Relaxed structures from a DFT study of these cases:
- W in place of one Si atom 0.6 Å below the Ni-terminated δ-Ni2Si(100) surface; axes b < a < c
- W in place of one Si atom 3.1 Å below the Ni-terminated δ-Ni2Si(100) surface; axes b < a < c
- W in place of one Si atom 3.5 Å below the Ni-terminated δ-Ni2Si(100) surface; axes b < a < c

They can include metastable forms, forms that only their symmetry keeps from distorting, and reference structures, such as a clean host or a free molecule. Many lattices were held, and may come from another functional. Learned potentials proposed many of the starting structures, and made any amorphous part.

A slab (40 Ni, 19 Si and 1 W atoms), relaxed in rev-vdW-DF2 with the first 24 atoms held:
60
Lattice="7.9554 0 0 -3.4654 6.5672 0 0 0 25.6" pbc="T T F"
Ni 0.833 1.489 5.5
Ni -0.9 4.773 5.5
Ni 3.056 2.662 6.145
Ni 1.323 5.945 6.145
Si 6.811 0.446 6.372
Si 5.078 3.729 6.372
Si 2.833 0.446 6.732
Si 1.101 3.729 6.732
Ni -0.922 2.662 6.958
Ni -2.655 5.945 6.958
Ni 4.811 1.489 7.603
Ni 3.078 4.773 7.603
Ni 1.412 1.794 8.006
Ni -0.321 5.078 8.006
Ni 7.145 0.622 8.652
Ni 5.412 3.905 8.652
Si 3.39 2.838 8.878
Si 1.657 6.122 8.878
Si -0.588 2.838 9.238
Si -2.321 6.122 9.238
Ni 3.167 0.622 9.464
Ni 1.434 3.905 9.464
Ni 5.39 1.794 10.109
Ni 3.657 5.078 10.109
Ni 0.833 1.489 10.537
Ni -0.897 4.774 10.529
Ni 1.325 5.947 11.116
Ni 3.063 2.666 11.164
Si 5.091 3.736 11.345
Si 6.811 0.446 11.381
Si 2.833 0.446 11.75
Si 1.1 3.731 11.751
Ni -0.906 2.66 12.011
Ni -2.647 5.96 12.011
Ni 4.82 1.434 12.598
Ni 3.036 4.813 12.598
Ni -0.27 5.106 13.024
Ni 1.393 1.785 13.051
Ni 5.456 3.929 13.553
Ni 7.14 0.62 13.678
Si 3.382 2.835 13.836
Si 1.683 6.137 14.042
Si -0.605 2.812 14.342
Si -2.352 6.124 14.342
Ni 3.148 0.625 14.501
Ni 1.426 3.889 14.501
Ni 5.282 1.962 15.033
Ni 3.734 4.897 15.033
Ni -0.897 4.775 15.486
Ni 0.957 1.555 15.628
Ni 3.091 2.682 16.148
Ni 1.133 5.847 16.24
W 6.77 0.426 16.289
Ni -0.951 2.746 16.823
Ni -2.603 5.876 16.823
Si 2.787 0.526 16.866
Si 1.139 3.648 16.866
Si 4.974 3.675 16.988
Ni 4.866 1.424 17.422
Ni 3.054 4.857 17.421

A slab (40 Ni, 19 Si and 1 W atoms), relaxed in rev-vdW-DF2 with the first 24 atoms held:
60
Lattice="7.9554 0 0 -3.4654 6.5672 0 0 0 25.6" pbc="T T F"
Ni 0.833 1.489 5.5
Ni -0.9 4.773 5.5
Ni 3.056 2.662 6.145
Ni 1.323 5.945 6.145
Si 6.811 0.446 6.372
Si 5.078 3.729 6.372
Si 2.833 0.446 6.732
Si 1.101 3.729 6.732
Ni -0.922 2.662 6.958
Ni -2.655 5.945 6.958
Ni 4.811 1.489 7.603
Ni 3.078 4.773 7.603
Ni 1.412 1.794 8.006
Ni -0.321 5.078 8.006
Ni 7.145 0.622 8.652
Ni 5.412 3.905 8.652
Si 3.39 2.838 8.878
Si 1.657 6.122 8.878
Si -0.588 2.838 9.238
Si -2.321 6.122 9.238
Ni 3.167 0.622 9.464
Ni 1.434 3.905 9.464
Ni 5.39 1.794 10.109
Ni 3.657 5.078 10.109
Ni 0.85 1.5 10.524
Ni -0.881 4.78 10.524
Ni 3.063 2.661 11.153
Ni 1.327 5.951 11.153
Si 6.826 0.458 11.337
Si 5.098 3.734 11.336
Si 1.118 3.738 11.748
Si 2.839 0.448 11.787
Ni -0.889 2.679 11.985
Ni -2.638 5.953 11.982
Ni 4.83 1.498 12.567
Ni 3.096 4.782 12.587
Ni 1.397 1.773 13.076
Ni -0.346 5.077 13.076
Ni 7.113 0.655 13.593
Ni 5.422 3.859 13.592
Si 3.407 2.863 13.875
Si 1.688 6.12 13.875
Si -0.624 2.819 14.325
Ni 3.246 0.663 14.436
Ni 1.398 3.886 14.466
W -2.354 6.103 14.469
Ni 5.403 1.802 15.074
Ni 3.549 5.021 15.057
Ni 0.88 1.615 15.645
Ni -0.769 4.737 15.647
Ni 3.067 2.659 16.111
Ni 1.327 5.954 16.11
Si 2.824 0.44 16.742
Si 6.734 0.408 16.847
Ni -0.944 2.648 16.838
Si 5.006 3.684 16.851
Si 1.149 3.753 16.851
Ni -2.666 5.938 16.875
Ni 4.769 1.465 17.449
Ni 3.077 4.771 17.449

A slab (40 Ni, 19 Si and 1 W atoms), relaxed in rev-vdW-DF2 with the first 24 atoms held:
60
Lattice="7.9554 0 0 -3.4654 6.5672 0 0 0 25.6" pbc="T T F"
Ni 0.833 1.489 5.5
Ni -0.9 4.773 5.5
Ni 3.056 2.662 6.145
Ni 1.323 5.945 6.145
Si 6.811 0.446 6.372
Si 5.078 3.729 6.372
Si 2.833 0.446 6.732
Si 1.101 3.729 6.732
Ni -0.922 2.662 6.958
Ni -2.655 5.945 6.958
Ni 4.811 1.489 7.603
Ni 3.078 4.773 7.603
Ni 1.412 1.794 8.006
Ni -0.321 5.078 8.006
Ni 7.145 0.622 8.652
Ni 5.412 3.905 8.652
Si 3.39 2.838 8.878
Si 1.657 6.122 8.878
Si -0.588 2.838 9.238
Si -2.321 6.122 9.238
Ni 3.167 0.622 9.464
Ni 1.434 3.905 9.464
Ni 5.39 1.794 10.109
Ni 3.657 5.078 10.109
Ni 0.819 1.481 10.512
Ni -0.868 4.79 10.511
Ni 1.349 5.958 11.095
Ni 3.059 2.663 11.179
Si 5.084 3.732 11.315
Si 6.809 0.444 11.53
Si 2.872 0.455 11.782
Si 1.131 3.754 11.782
Ni -0.908 2.679 11.955
Ni -2.632 5.947 11.956
Ni 4.87 1.396 12.62
Ni 3.036 4.873 12.62
Ni 1.263 1.715 12.98
Ni -0.217 5.132 12.99
Ni 5.52 3.962 13.503
Si 3.439 2.864 13.733
Ni 7 0.545 13.887
Si -0.619 2.821 14.277
Si -2.352 6.105 14.279
Ni 3.096 0.703 14.361
Ni 1.463 3.8 14.362
Ni 5.257 2.027 15.003
Ni 3.775 4.837 15.003
W 1.609 6.095 15.321
Ni -0.653 4.901 15.367
Ni 0.828 1.486 15.56
Ni 3.038 2.651 16.09
Si 2.712 0.522 16.69
Ni -1.039 2.838 16.711
Si 1.096 3.583 16.691
Ni -2.574 5.748 16.711
Si 7.124 0.61 16.919
Si 4.826 3.595 17.006
Ni 4.924 1.189 17.244
Ni 2.895 5.034 17.244
Ni 0.482 5.5 17.569

A slab (40 Ni, 19 Si and 1 W atoms), relaxed in rev-vdW-DF2 with the first 24 atoms held:
60
Lattice="7.9554 0 0 -3.4654 6.5672 0 0 0 25.6" pbc="T T F"
Ni 0.833 1.489 5.5
Ni -0.9 4.773 5.5
Ni 3.056 2.662 6.145
Ni 1.323 5.945 6.145
Si 6.811 0.446 6.372
Si 5.078 3.729 6.372
Si 2.833 0.446 6.732
Si 1.101 3.729 6.732
Ni -0.922 2.662 6.958
Ni -2.655 5.945 6.958
Ni 4.811 1.489 7.603
Ni 3.078 4.773 7.603
Ni 1.412 1.794 8.006
Ni -0.321 5.078 8.006
Ni 7.145 0.622 8.652
Ni 5.412 3.905 8.652
Si 3.39 2.838 8.878
Si 1.657 6.122 8.878
Si -0.588 2.838 9.238
Si -2.321 6.122 9.238
Ni 3.167 0.622 9.464
Ni 1.434 3.905 9.464
Ni 5.39 1.794 10.109
Ni 3.657 5.078 10.109
Ni 0.804 1.473 10.537
Ni -0.901 4.771 10.531
Ni 3.03 2.648 11.093
Ni 1.312 5.94 11.158
Si 6.79 0.435 11.441
Si 5.121 3.751 11.361
Si 2.846 0.439 11.797
Si 1.102 3.743 11.796
Ni -0.897 2.649 12.049
Ni -2.651 5.972 12.048
Ni 4.756 1.644 12.566
Ni 3.175 4.64 12.566
Ni 1.427 1.802 13.039
Ni -0.473 4.997 13.038
Ni 7.208 0.655 13.687
Ni 5.368 3.883 13.685
W 1.604 6.094 13.719
Si 3.38 2.833 14.055
Si -0.69 2.818 14.408
Si -2.394 6.05 14.408
Ni 3.048 0.616 14.55
Ni 1.362 3.81 14.549
Ni 5.298 1.698 15.026
Ni 3.526 5.057 15.027
Ni -0.839 4.804 15.587
Ni 0.78 1.461 15.652
Ni 1.267 5.916 16.114
Ni 2.951 2.607 16.255
Si 6.726 0.4 16.84
Ni -1.067 2.668 16.789
Ni -2.731 5.822 16.789
Si 2.754 0.37 16.873
Si 0.993 3.708 16.872
Si 4.872 3.62 17.123
Ni 4.736 1.384 17.464
Ni 2.949 4.771 17.464
